Relaxed point defects in WC4Ti3 (P63/mmc)

Each is one defect in a periodic cell, named by the atoms that it adds and removes. Nearby atoms may have rearranged, and its site needn't be the most stable one. Unless it was free, the lattice is the bulk crystal's, which may come from another functional.

Cu in place of one Ti atom (C56CuTi41W14, net moment 0.7 μB), relaxed in r2SCAN:
112
Lattice="6.0807 5.266 0 1.5202 -7.899 0 -1.5202 2.633 -20.22" pbc="T T T"
C 0 -3.511 -18.961
C 1.52 -0.878 -18.96
C 4.561 -0.878 -18.961
C 0 1.755 -18.961
C 3.04 1.755 -18.961
C 1.52 4.388 -18.961
C 4.561 4.388 -18.961
Ti 1.52 -4.388 -17.702
Ti 0 -1.755 -17.702
Ti 3.04 -1.756 -17.702
Ti 1.52 0.878 -17.702
Ti 4.56 0.878 -17.702
Ti 3.04 3.51 -17.702
Ti 4.56 6.144 -17.702
C 1.52 -2.633 -16.447
C 0 0 -16.447
C 3.04 0 -16.447
C 6.08 0 -16.447
C 1.52 2.633 -16.447
C 4.56 2.633 -16.447
C 3.04 5.266 -16.448
W 0 -3.511 -15.167
W 3.04 -3.511 -15.168
W 1.52 -0.878 -15.167
W 4.56 -0.878 -15.168
W -0.001 1.755 -15.167
W 3.04 1.755 -15.167
W 4.56 4.388 -15.168
C 1.52 -2.634 -13.884
C -0.001 -0.001 -13.886
C 3.041 0 -13.886
C 6.08 0 -13.883
C 1.519 2.634 -13.886
C 4.561 2.633 -13.883
C 3.04 5.266 -13.887
Ti 1.522 -4.387 -12.623
Ti -0.003 -1.755 -12.623
Ti 3.04 -1.757 -12.619
Ti 1.52 0.877 -12.626
Ti 4.561 0.875 -12.623
Ti 3.041 3.511 -12.619
Ti 4.559 6.144 -12.619
C 3.044 -3.51 -11.372
C 1.521 -0.877 -11.375
C 4.559 -0.882 -11.372
C 0 1.754 -11.375
C 3.038 1.756 -11.375
C 6.08 1.755 -11.363
C 4.558 4.392 -11.372
Ti 1.518 -2.637 -10.093
Ti 4.56 -2.633 -10.092
Ti 0.001 0.003 -10.1
Ti 3.036 -0.001 -10.1
Ti 6.078 0.003 -10.094
Ti 1.522 2.63 -10.099
Ti 4.564 2.633 -10.094
C 1.561 -4.413 -8.885
C 0 -1.707 -8.885
C 1.52 0.878 -8.852
C 4.516 0.854 -8.886
C 3.028 -1.769 -8.843
C 6.074 -1.738 -8.843
C 3.058 3.508 -8.844
Cu 6.078 1.755 -7.852
Ti 1.51 -6.115 -7.585
Ti 3.012 -3.508 -7.578
Ti 1.5 -0.9 -7.585
Ti 4.576 -0.853 -7.579
Ti 3.07 1.749 -7.586
Ti 4.574 4.363 -7.579
C 3.033 -5.262 -6.329
C 1.513 -2.636 -6.309
C 4.561 -2.633 -6.322
C 0.001 -0.008 -6.329
C 3.047 0.005 -6.329
C 6.082 0.01 -6.31
C 4.569 2.628 -6.31
W 1.517 -4.389 -5.056
W 1.521 0.878 -5.052
W 4.562 0.882 -5.056
W 6.085 3.508 -5.056
W 6.085 -1.771 -5.039
W 3.054 -1.743 -5.038
W 3.025 3.517 -5.039
C 3.032 -5.264 -3.768
C 1.526 -2.629 -3.774
C 4.561 -2.633 -3.762
C 0.003 -0.008 -3.768
C 3.047 0.007 -3.768
C 6.082 -0.006 -3.774
C 4.555 2.636 -3.775
Ti 1.521 -6.143 -2.519
Ti 3.04 -3.509 -2.516
Ti 1.52 -0.877 -2.518
Ti 4.562 -0.877 -2.516
Ti 3.04 1.755 -2.519
Ti 6.081 1.756 -2.526
Ti 4.56 4.388 -2.516
C 1.52 -4.388 -1.257
C 4.561 -4.388 -1.255
C 3.04 -1.755 -1.254
C 6.081 -1.755 -1.254
C 1.52 0.878 -1.256
C 4.561 0.879 -1.257
C 6.081 3.51 -1.257
Ti 3.04 -5.266 -0.001
Ti 1.52 -2.633 -0.003
Ti 4.561 -2.633 0
Ti 0 0 -0.001
Ti 3.04 0 -0.001
Ti 6.081 0.001 -0.003
Ti 4.561 2.633 -0.003

Cu in place of one W atom (C56CuTi42W13), relaxed in r2SCAN:
112
Lattice="6.0807 5.266 0 1.5202 -7.899 0 -1.5202 2.633 -20.22" pbc="T T T"
Ti 1.517 -2.638 -20.207
Ti -0.001 -0.01 -20.213
Ti 3.044 -0.004 -20.216
Ti -1.518 2.631 -20.212
Ti 4.562 2.624 -20.209
C 1.528 -0.88 -18.959
C 4.561 -0.88 -18.964
C 0 1.745 -18.959
C 3.036 1.758 -18.958
C 1.518 4.391 -18.96
C 4.557 4.375 -18.97
C 0.001 -3.518 -18.941
Ti 1.493 -4.405 -17.665
Ti 0 -1.773 -17.665
Ti 3.052 -1.751 -17.73
Ti 1.525 0.877 -17.722
Ti 4.589 0.862 -17.665
Ti 3.02 3.51 -17.735
Ti 4.564 6.117 -17.723
C 6.082 -0.049 -16.456
C 3.035 5.268 -16.477
C 1.55 -2.596 -16.428
C -0.003 -0.01 -16.445
C 3.056 0.014 -16.449
C 1.507 2.645 -16.446
C 4.531 2.665 -16.429
W 3.072 -3.497 -15.165
Cu 0.002 -3.126 -15.165
W 4.565 -0.885 -15.165
W 1.558 -0.833 -15.165
W -0.01 1.745 -15.165
W 3.01 1.772 -15.165
W 4.514 4.425 -15.165
C 1.551 -2.596 -13.902
C -0.002 -0.01 -13.885
C 3.056 0.014 -13.881
C 6.082 -0.049 -13.873
C 1.507 2.645 -13.884
C 4.531 2.665 -13.901
C 3.035 5.268 -13.853
Ti 1.493 -4.406 -12.665
Ti 0.001 -1.773 -12.665
Ti 4.589 0.862 -12.665
Ti 3.053 -1.751 -12.599
Ti 1.525 0.877 -12.608
Ti 3.02 3.509 -12.595
Ti 4.564 6.117 -12.607
C 3.038 -3.508 -11.37
C 1.528 -0.88 -11.371
C 4.561 -0.88 -11.366
C 0 1.745 -11.371
C 6.082 1.748 -11.389
C 3.036 1.758 -11.372
C 4.557 4.375 -11.36
Ti 1.517 -2.638 -10.122
Ti 4.563 -2.639 -10.104
Ti -0.001 -0.01 -10.116
Ti 3.045 -0.004 -10.114
Ti 6.083 -0.002 -10.118
Ti 1.516 2.627 -10.11
Ti 4.562 2.623 -10.121
C 1.519 -4.393 -8.857
C 0.001 -1.763 -8.856
C 1.521 0.873 -8.851
C 4.563 0.872 -8.855
C 3.039 -1.76 -8.85
C 6.081 -1.76 -8.85
C 3.039 3.504 -8.849
Ti 1.52 -6.149 -7.596
Ti 3.04 -3.514 -7.597
Ti 1.521 -0.882 -7.599
Ti 4.561 -0.882 -7.595
Ti 3.04 1.751 -7.597
Ti 6.081 1.752 -7.596
Ti 4.561 4.383 -7.595
C 3.04 -5.272 -6.336
C 1.52 -2.639 -6.337
C 4.561 -2.639 -6.335
C 0 -0.005 -6.336
C 3.04 -0.006 -6.336
C 6.081 -0.005 -6.337
C 4.561 2.627 -6.337
W 1.521 -4.394 -5.054
W 3.04 -1.761 -5.056
W 6.081 -1.76 -5.054
W 1.521 0.872 -5.054
W 4.56 0.872 -5.056
W 3.04 3.505 -5.055
W 6.081 3.505 -5.056
C 3.04 -5.272 -3.773
C 1.52 -2.639 -3.773
C 4.56 -2.639 -3.774
C 0.001 -0.005 -3.773
C 3.041 -0.006 -3.774
C 6.081 -0.006 -3.773
C 4.561 2.627 -3.775
Ti 1.52 -6.147 -2.514
Ti 3.041 -3.515 -2.511
Ti 1.52 -0.883 -2.514
Ti 4.56 -0.882 -2.513
Ti 6.081 1.75 -2.515
Ti 3.04 1.752 -2.514
Ti 4.561 4.385 -2.515
C 1.521 -4.396 -1.254
C 4.56 -4.393 -1.26
C 3.041 -1.76 -1.259
C 6.083 -1.761 -1.255
C 1.519 0.873 -1.253
C 4.56 0.871 -1.261
C 6.081 3.506 -1.26
Ti 3.036 -0.005 0
Ti 4.563 2.627 -0.006

Cu in place of one C atom (C55CuTi42W14), relaxed in r2SCAN:
112
Lattice="6.0807 5.266 0 1.5202 -7.899 0 -1.5202 2.633 -20.22" pbc="T T T"
Ti 0.019 -0.041 -20.216
Ti 3.066 0.037 -20.216
Ti 1.475 2.637 -20.216
Cu 0 -3.511 -18.968
C 1.516 -0.877 -18.957
C 4.565 -0.876 -18.959
C 0.003 1.759 -18.957
C 3.042 1.751 -18.957
C 1.517 4.392 -18.959
C 4.559 4.384 -18.959
Ti 3.015 -1.802 -17.722
Ti 1.52 0.878 -17.73
Ti 3.093 3.512 -17.722
Ti 4.532 6.189 -17.722
Ti -0.002 -1.599 -17.58
Ti 4.425 0.799 -17.579
Ti 0.136 3.433 -17.579
C 1.519 -2.632 -16.43
C -0.001 0.02 -16.409
C 3.023 -0.011 -16.408
C 6.081 0 -16.429
C 1.538 2.624 -16.408
C 4.56 2.632 -16.43
C 3.04 5.266 -16.433
W 0 -3.511 -15.15
W 3.043 -3.503 -15.134
W 1.518 -0.882 -15.129
W 4.566 -0.884 -15.134
W -0.003 1.759 -15.129
W 3.044 1.757 -15.129
W 4.552 4.387 -15.134
C 1.522 -2.633 -13.862
C -0.003 -0.004 -13.86
C 3.044 -0.001 -13.86
C 6.079 -0.002 -13.861
C 1.518 2.637 -13.86
C 4.559 2.635 -13.862
C 3.04 5.266 -13.86
Ti 1.519 -4.387 -12.609
Ti -0.001 -1.757 -12.609
Ti 3.04 -1.753 -12.609
Ti 1.52 0.878 -12.611
Ti 4.562 0.877 -12.609
Ti 3.038 3.51 -12.609
Ti 4.562 6.142 -12.609
C 3.04 -3.51 -11.357
C 1.519 -0.878 -11.357
C 4.561 -0.878 -11.357
C 0 1.756 -11.358
C 3.041 1.755 -11.357
C 6.08 1.755 -11.358
C 4.56 4.388 -11.357
Ti 1.52 -2.633 -10.104
Ti 4.56 -2.633 -10.105
Ti 0 0 -10.105
Ti 3.04 0 -10.105
Ti 6.081 0 -10.104
Ti 1.52 2.633 -10.105
Ti 4.56 2.633 -10.105
C 1.52 -4.388 -8.852
C 0 -1.756 -8.851
C 3.04 -1.755 -8.85
C 6.081 -1.756 -8.852
C 1.52 0.878 -8.852
C 4.56 0.878 -8.851
C 3.04 3.511 -8.851
Ti 1.52 -6.144 -7.601
Ti 3.041 -3.511 -7.598
Ti 1.521 -0.878 -7.598
Ti 4.561 -0.878 -7.598
Ti 3.041 1.755 -7.6
Ti 6.081 1.756 -7.6
Ti 4.56 4.388 -7.6
C 3.041 -5.267 -6.349
C 1.521 -2.635 -6.345
C 4.562 -2.632 -6.346
C 0 0 -6.349
C 3.039 0.001 -6.346
C 6.081 0 -6.349
C 4.561 2.633 -6.348
W 1.52 -4.392 -5.072
W 3.041 -1.755 -5.067
W 6.085 -1.754 -5.072
W 1.518 0.88 -5.072
W 4.561 0.877 -5.071
W 3.041 3.51 -5.071
W 6.081 3.511 -5.071
C 3.038 -5.267 -3.796
C 1.521 -2.636 -3.791
C 4.563 -2.632 -3.791
C 0.001 0.002 -3.797
C 3.038 0.001 -3.791
C 6.083 -0.002 -3.796
C 4.561 2.633 -3.796
Ti 3.038 1.755 -2.56
Ti 6.083 1.753 -2.56
Ti 4.562 4.391 -2.56
Ti 1.52 -6.144 -2.511
Ti 3.04 -3.493 -2.539
Ti 1.537 -0.886 -2.539
Ti 4.546 -0.887 -2.539
C 1.521 -4.39 -1.275
C 4.571 -4.382 -1.29
C 3.041 -1.755 -1.282
C 6.082 -1.754 -1.275
C 1.518 0.878 -1.275
C 4.55 0.884 -1.29
C 6.081 3.498 -1.29
Ti 3.173 -5.19 -0.124
Ti 5.949 0.077 -0.124
Ti 6.08 5.113 -0.124
Ti 4.561 2.633 0.001
